Relaxed point defects in RbSm2CuS4 (Cmcm)

Each is one defect in a periodic cell, named by the atoms that it adds and removes. Nearby atoms may have rearranged, and its site needn't be the most stable one. Unless it was free, the lattice is the bulk crystal's, which may come from another functional.

Cu in place of one S atom (Cu11Rb10S39Sm20, charge +1), relaxed in r2SCAN:
80
Lattice="-10.0996 -6.9718 0 10.0996 -6.9718 0 0 0 13.9202" pbc="T T T"
S -6.064 -6.951 0.002
S -2.014 -6.955 0.007
S 6.062 -6.957 0.003
S 2.013 -6.947 0.003
S 0.001 0 0.004
Sm 0.005 -8.845 0.632
Sm -4.053 -8.838 0.842
Sm 4.043 -8.837 0.839
Sm -2.019 -1.882 0.861
Sm 2.022 -1.881 0.862
S -1.982 -10.56 1.536
S 1.98 -10.561 1.542
S -4.048 -3.631 1.56
S 0 -3.631 1.562
S 4.043 -3.633 1.564
Rb 0.001 -12.442 3.477
Cu -2.264 -9.404 3.479
Cu 2.264 -9.403 3.479
Cu -6.081 -9.285 3.479
Cu 6.087 -9.286 3.478
Cu -0.001 -8.426 3.478
S -8.081 -8.034 3.477
S -4.069 -8.025 3.479
S 4.071 -8.028 3.476
S 8.083 -8.032 3.477
Rb -6.069 -5.496 3.476
Rb -1.987 -5.524 3.48
Rb 1.99 -5.526 3.476
Rb 6.068 -5.496 3.478
Cu 0 -2.294 3.48
S -1.977 -10.558 5.415
S 1.981 -10.561 5.419
S -4.044 -3.632 5.394
S 0.002 -3.633 5.396
S 4.046 -3.631 5.396
Sm -4.045 -8.839 6.116
Sm 4.049 -8.837 6.115
Sm -2.015 -1.88 6.094
Sm 2.02 -1.879 6.094
Sm 0.002 -8.841 6.323
S -6.06 -6.958 6.95
S 2.017 -6.953 6.947
S 6.063 -6.957 6.949
S -2.016 -6.949 6.948
S 0 -13.936 6.954
Sm -2.033 -12.09 7.813
Sm 2.033 -12.09 7.814
Sm -4.042 -5.071 7.818
Sm 0.001 -5.056 7.827
Sm 4.04 -5.074 7.819
S -4.023 -10.308 8.516
S 4.023 -10.305 8.514
S -2.025 -3.323 8.519
S 2.026 -3.323 8.519
S 0 -10.326 8.558
Cu 0 -11.689 10.436
Rb -6.052 -8.443 10.436
Rb -2.034 -8.426 10.437
Rb 2.036 -8.426 10.437
Rb 6.051 -8.444 10.439
S -8.079 -5.907 10.439
S -4.05 -5.885 10.437
S 0 -5.897 10.438
S 4.05 -5.885 10.439
S 8.078 -5.908 10.436
Cu -2.023 -4.659 10.438
Cu 2.024 -4.659 10.438
Cu 6.074 -4.65 10.439
Cu -6.072 -4.649 10.44
Rb 0 -1.478 10.438
S 0 -10.323 12.314
S -4.021 -10.306 12.363
S 4.024 -10.309 12.363
S -2.025 -3.322 12.355
S 2.025 -3.322 12.356
Sm -0.001 -5.052 13.048
Sm -2.028 -12.091 13.062
Sm 2.026 -12.088 13.063
Sm -4.037 -5.073 13.056
Sm 4.04 -5.069 13.058

Cu in place of one S atom (Cu11Rb10S39Sm20, charge +3), loosely relaxed in r2SCAN:
80
Lattice="-10.0996 -6.9718 0 10.0996 -6.9718 0 0 0 13.9202" pbc="T T T"
S -6.041 -6.927 0.041
S -2.009 -6.872 0.021
S 2.055 -6.856 0.025
S 6.09 -6.912 0.041
S 0.026 -13.895 0.069
Sm 0.043 -8.692 0.308
Sm 4.091 -8.758 0.806
Sm -4.025 -8.757 0.873
Sm -2.01 -1.871 0.864
Sm 2.044 -1.871 0.878
S 1.898 -10.413 1.536
S -4.08 -3.603 1.539
S 0.011 -3.626 1.555
S 4.113 -3.593 1.569
S -1.74 -10.361 1.659
Cu 0.126 -9.92 2.994
Cu 2.484 -9.392 3.456
Cu -6.068 -9.293 3.5
Cu 6.066 -9.305 3.479
S -8.067 -8.089 3.499
S 8.056 -8.104 3.489
S -4.076 -7.99 3.522
S 4.128 -7.95 3.466
Rb -6.11 -5.497 3.462
Rb -2.022 -5.471 3.474
Rb 2.016 -5.475 3.477
Rb 6.126 -5.471 3.484
Cu -0.001 -2.346 3.487
Rb -0.035 -12.745 3.642
Cu -2.36 -9.406 3.574
S 1.793 -10.438 5.284
S -4.114 -3.629 5.396
S -0.019 -3.649 5.412
S 4.06 -3.635 5.418
S -1.964 -10.513 5.458
Sm 4.028 -8.795 6.116
Sm -2.058 -1.902 6.109
Sm 2.01 -1.904 6.117
Sm -4.092 -8.819 6.175
Sm -0.059 -8.813 6.479
S 10.071 -6.974 6.944
S -6.094 -6.942 6.944
S -2.044 -6.92 6.933
S 1.98 -6.936 6.926
S 6.028 -6.958 6.96
Sm -2.07 -12.126 7.834
Sm 2.004 -12.126 7.811
Sm -4.08 -5.052 7.813
Sm 4.021 -5.067 7.84
Sm -0.018 -5.026 7.849
S -4.025 -10.317 8.542
S 3.953 -10.306 8.474
S -2.059 -3.314 8.519
S 2.021 -3.313 8.531
S -0.019 -10.355 8.594
Cu -0.001 -11.755 10.429
Rb -2.067 -8.387 10.418
Rb 2.056 -8.385 10.386
Rb 6.011 -8.438 10.413
S -8.065 -5.917 10.424
S -4.064 -5.843 10.434
Cu -6.089 -4.622 10.433
Cu -2.026 -4.627 10.443
Rb -0.002 -1.483 10.423
Rb -6.02 -8.436 10.453
S -0.004 -5.878 10.454
S 8.066 -5.923 10.468
S 4.055 -5.846 10.469
Cu 2.022 -4.626 10.454
Cu 6.086 -4.63 10.488
S 0.017 -10.348 12.23
S -3.933 -10.274 12.427
S 3.984 -10.276 12.367
S -2.042 -3.274 12.35
S 2.062 -3.272 12.361
Sm 2.055 -12.117 13.037
Sm -4.053 -5.027 13.041
Sm 0.012 -4.957 13.024
Sm -2.001 -12.12 13.058
Sm 4.087 -5.006 13.066

Cu in place of one S atom (Cu11Rb10S39Sm20, charge -1), loosely relaxed in r2SCAN:
80
Lattice="-10.0996 -6.9718 0 10.0996 -6.9718 0 0 0 13.9202" pbc="T T T"
Sm -4.013 -8.807 0.823
Sm -0.001 -8.84 0.82
Sm 4.02 -8.814 0.82
Sm -2.124 -1.921 0.831
Sm 2.125 -1.923 0.833
S 0 -3.588 1.534
S -2.013 -10.621 1.567
S 2.009 -10.621 1.567
S -4.086 -3.661 1.565
S 4.09 -3.658 1.562
Rb 0.001 -12.46 3.481
Cu -6.074 -9.294 3.475
Cu -2.033 -9.279 3.473
Cu 2.03 -9.281 3.472
Cu 6.074 -9.294 3.475
S -8.077 -8.046 3.47
S -4.046 -8.045 3.479
S 0 -8.048 3.473
S 4.046 -8.048 3.477
S 8.078 -8.046 3.468
Rb -6.075 -5.501 3.459
Rb -2.009 -5.496 3.452
Rb 2.011 -5.496 3.452
Rb 6.076 -5.503 3.458
Cu 0 -2.294 3.47
S -2.018 -10.609 5.402
S 2.019 -10.606 5.405
S -4.038 -3.642 5.392
S 0 -3.642 5.402
S 4.042 -3.643 5.393
Sm -4.039 -8.854 6.09
Sm 4.046 -8.854 6.09
Sm -0.001 -8.847 6.084
Sm -2.02 -1.883 6.085
Sm 2.023 -1.885 6.084
S -2.022 -6.973 6.949
S 2.023 -6.976 6.946
S 0 -0.007 6.947
S -6.06 -6.969 6.951
S 6.063 -6.967 6.951
Sm -2.013 -12.064 7.82
Sm 2.012 -12.066 7.82
Sm -4.038 -5.094 7.814
Sm 0 -5.103 7.819
Sm 4.037 -5.095 7.814
S -4.039 -10.311 8.51
S 0.001 -10.301 8.5
S 4.038 -10.313 8.51
S -2.017 -3.344 8.505
S 2.018 -3.344 8.507
Cu 0 -11.645 10.438
Rb -2.01 -8.455 10.447
Rb 2.009 -8.457 10.448
Rb -6.076 -8.447 10.443
Rb 6.077 -8.449 10.443
S -8.082 -5.901 10.434
S -4.047 -5.906 10.425
S 0 -5.903 10.429
S 4.048 -5.909 10.423
S 8.081 -5.9 10.432
Cu -6.074 -4.657 10.431
Cu -2.033 -4.673 10.437
Cu 2.036 -4.677 10.437
Cu 6.075 -4.658 10.431
Rb 0 -1.489 10.422
S -4.089 -10.29 12.34
S 4.089 -10.287 12.337
S -2.01 -3.329 12.34
S 2.016 -3.33 12.339
S 0 -10.357 12.375
Sm -2.125 -12.028 13.071
Sm 2.129 -12.025 13.071
Sm -4.022 -5.139 13.082
Sm 0.002 -5.109 13.083
Sm 4.018 -5.145 13.079
Cu -10.094 -6.969 13.916
S -6.02 -6.978 13.914
S -2.001 -6.971 13.909
S 2.003 -6.98 13.906
S 6.02 -6.978 13.906

Cu in place of one S atom (Cu11Rb10S39Sm20, charge +2, atomic moments summing to 0.5 μB), loosely relaxed in r2SCAN:
80
Lattice="-10.0996 -6.9718 0 10.0996 -6.9718 0 0 0 13.9202" pbc="T T T"
S -6.068 -6.912 0.045
S -2.034 -6.867 0.01
S 2.032 -6.869 0.018
S 6.07 -6.911 0.041
S -0.001 -13.901 0.052
Sm -0.006 -8.694 0.382
Sm -4.036 -8.785 0.855
Sm 4.039 -8.781 0.855
Sm -2.027 -1.867 0.874
Sm 2.026 -1.867 0.874
S -1.85 -10.426 1.599
S 1.838 -10.415 1.606
S -4.08 -3.604 1.562
S -0.001 -3.617 1.562
S 4.079 -3.603 1.562
Cu 0.009 -9.565 3.036
Cu -6.079 -9.292 3.491
Cu 6.082 -9.293 3.491
S -8.067 -8.063 3.496
S 8.069 -8.064 3.496
S -4.095 -7.992 3.507
S 4.104 -7.987 3.507
Rb -6.097 -5.484 3.469
Rb -1.983 -5.529 3.471
Rb 1.985 -5.531 3.471
Rb 6.101 -5.484 3.469
Cu 0.001 -2.308 3.485
Rb -0.001 -12.622 3.569
Cu -2.351 -9.381 3.563
Cu 2.368 -9.37 3.56
S -1.982 -10.577 5.427
S 1.978 -10.571 5.417
S 0.001 -3.651 5.394
S -4.056 -3.642 5.399
S 4.057 -3.642 5.398
Sm -2.014 -1.902 6.113
Sm 2.018 -1.901 6.113
Sm -4.063 -8.836 6.154
Sm 4.063 -8.834 6.154
Sm -0.001 -8.851 6.263
S -2 -6.961 6.93
S 2.001 -6.958 6.928
S -6.068 -6.966 6.975
S 6.067 -6.969 6.974
S -0.001 -0.003 6.963
Sm -2.032 -12.102 7.828
Sm 2.028 -12.099 7.824
Sm -4.033 -5.079 7.821
Sm -0.003 -5.058 7.833
Sm 4.034 -5.077 7.822
S -4.023 -10.319 8.521
S -0.001 -10.316 8.518
S 4.023 -10.32 8.52
S -2.027 -3.326 8.525
S 2.025 -3.328 8.524
Cu 0 -11.692 10.394
Rb -6.038 -8.436 10.432
Rb -2.045 -8.403 10.378
Rb 2.044 -8.404 10.378
Rb 6.037 -8.435 10.433
Rb 0 -1.473 10.42
S -8.079 -5.901 10.458
S -4.048 -5.866 10.452
S 0 -5.882 10.458
S 4.048 -5.867 10.453
S 8.08 -5.901 10.46
Cu -6.076 -4.647 10.453
Cu -2.02 -4.635 10.451
Cu 2.022 -4.636 10.452
Cu 6.077 -4.647 10.453
S 0.002 -10.317 12.239
S -3.976 -10.28 12.38
S 3.978 -10.281 12.381
S -2.042 -3.272 12.354
S 2.044 -3.271 12.353
Sm 0.002 -4.959 13.029
Sm -2.012 -12.078 13.066
Sm 2.014 -12.079 13.065
Sm -4.058 -5.024 13.053
Sm 4.059 -5.024 13.053

Cu in place of one Sm atom (Cu11Rb10S40Sm19, charge -2), relaxed in r2SCAN:
80
Lattice="-10.0996 -6.9718 0 10.0996 -6.9718 0 0 0 13.9202" pbc="T T T"
Cu 0 -10.238 0.676
Sm -3.882 -8.809 0.834
Sm 3.882 -8.806 0.835
Sm -2.054 -1.862 0.826
Sm 2.056 -1.864 0.824
S -4.089 -3.575 1.539
S -0.001 -3.598 1.546
S 4.089 -3.576 1.542
S -1.995 -10.651 1.598
S 1.994 -10.648 1.597
Rb -6.048 -5.493 3.449
Rb -2 -5.521 3.399
Rb 2.002 -5.522 3.398
Rb 6.049 -5.494 3.45
Rb 0.001 -12.453 3.502
Cu -6.06 -9.269 3.482
Cu -1.978 -9.276 3.509
Cu 1.978 -9.276 3.508
Cu 6.061 -9.269 3.481
S -4.02 -8.05 3.488
S 4.022 -8.051 3.487
S -8.078 -8.035 3.476
S 0.001 -8.05 3.522
S 8.079 -8.035 3.476
Cu 0 -2.293 3.483
S -2.034 -10.628 5.431
S 2.037 -10.629 5.431
S -4.034 -3.639 5.397
S 0.002 -3.635 5.405
S 4.038 -3.64 5.398
Sm 0.003 -8.83 6.027
Sm -4.027 -8.851 6.088
Sm 4.032 -8.853 6.088
Sm -2.026 -1.875 6.088
Sm 2.03 -1.875 6.088
S -6.057 -6.977 6.962
S -2.029 -6.976 6.995
S 2.031 -6.976 6.994
S 6.058 -6.977 6.961
S 0.002 -0.014 6.957
Sm -2.011 -12.068 7.84
Sm 2.011 -12.067 7.841
Sm -4.046 -5.1 7.817
Sm 0 -5.109 7.824
Sm 4.044 -5.1 7.817
S -4.037 -10.304 8.512
S 0 -10.332 8.533
S 4.037 -10.304 8.512
S -2.021 -3.337 8.504
S 2.022 -3.336 8.503
Cu 0.001 -11.7 10.433
S -8.059 -5.934 10.441
S -4.05 -5.878 10.435
S 0.001 -5.876 10.448
S 4.052 -5.88 10.433
S 8.06 -5.934 10.441
Cu -2.032 -4.654 10.439
Cu 2.034 -4.655 10.437
Cu -6.076 -4.645 10.438
Cu 6.076 -4.646 10.437
Rb -6.043 -8.452 10.46
Rb 6.043 -8.453 10.46
Rb -1.999 -8.428 10.477
Rb 2.001 -8.429 10.479
Rb 0.001 -1.489 10.457
S -3.993 -10.277 12.35
S 0.001 -10.333 12.325
S 3.998 -10.278 12.352
S -2.001 -3.34 12.368
S 2.004 -3.336 12.362
Sm -2.008 -12.045 13.082
Sm 2.011 -12.046 13.083
Sm 0.006 -5.206 13.143
Sm -4.051 -5.065 13.08
Sm 4.049 -5.065 13.08
S -6.054 -6.965 13.915
S 6.058 -6.966 13.915
S -2.132 -6.843 13.889
S 2.135 -6.844 13.896
S 0.001 -0.027 13.904

Cu in place of one Sm atom (Cu11Rb10S40Sm19, charge -1, atomic moments summing to 0.8 μB), relaxed in r2SCAN:
80
Lattice="-10.0996 -6.9718 0 10.0996 -6.9718 0 0 0 13.9202" pbc="T T T"
S -6.056 -6.959 0
Cu -0.003 -10.232 0.671
Sm -3.914 -8.778 0.809
Sm 3.912 -8.775 0.817
Sm -2.045 -1.871 0.834
Sm 2.046 -1.872 0.832
S -4.091 -3.572 1.538
S -0.001 -3.605 1.547
S 4.09 -3.574 1.535
S -1.984 -10.607 1.579
S 1.971 -10.596 1.587
Rb -6.043 -5.496 3.446
Rb -2.001 -5.52 3.399
Rb 2.007 -5.519 3.398
Rb 6.047 -5.495 3.443
Rb 0.002 -12.466 3.513
Cu -6.058 -9.271 3.477
Cu -1.952 -9.264 3.482
Cu 1.969 -9.258 3.504
Cu 6.063 -9.272 3.481
S -4.011 -8.073 3.48
S 0.003 -8.069 3.531
S 4.019 -8.069 3.487
S -8.074 -8.037 3.476
S 8.078 -8.036 3.477
Cu 0 -2.295 3.481
S -2.03 -10.62 5.426
S 2.036 -10.622 5.429
S -4.034 -3.64 5.398
S 0.002 -3.64 5.4
S 4.039 -3.64 5.396
Sm -4.039 -8.851 6.1
Sm 0.001 -8.828 6.075
Sm 4.043 -8.849 6.106
Sm -2.018 -1.88 6.088
Sm 2.025 -1.881 6.086
S -6.056 -6.977 6.962
S -2.027 -6.979 6.993
S 2.028 -6.979 6.996
S 6.06 -6.977 6.961
S 0.003 -0.009 6.959
Sm -2.021 -12.077 7.818
Sm 2.023 -12.075 7.82
Sm -4.038 -5.097 7.818
Sm 0.001 -5.102 7.828
Sm 4.037 -5.1 7.815
S -4.032 -10.308 8.511
S 0 -10.344 8.545
S 4.033 -10.306 8.516
S -2.021 -3.335 8.505
S 2.023 -3.335 8.505
Cu -0.001 -11.729 10.443
S -4.051 -5.872 10.437
S 0 -5.873 10.449
S 4.051 -5.875 10.434
S 8.06 -5.925 10.443
Cu 2.033 -4.65 10.439
Cu -6.076 -4.647 10.443
Cu -2.031 -4.648 10.44
Cu 6.077 -4.648 10.437
Rb -6.042 -8.452 10.453
Rb 6.042 -8.454 10.459
Rb -2 -8.421 10.481
Rb 1.999 -8.422 10.488
S -8.06 -5.919 10.45
Rb 0.001 -1.498 10.453
S -0.004 -10.367 12.339
S -3.989 -10.287 12.353
S 3.989 -10.289 12.361
S -1.999 -3.331 12.366
S 2.001 -3.332 12.365
Sm -2.036 -12.088 13.077
Sm 2.032 -12.086 13.085
Sm -0.001 -5.205 13.137
Sm -4.032 -5.056 13.077
Sm 4.035 -5.057 13.073
S 6.054 -6.964 13.917
S -2.13 -6.847 13.89
S 2.131 -6.842 13.895
S -0.001 -0.019 13.917
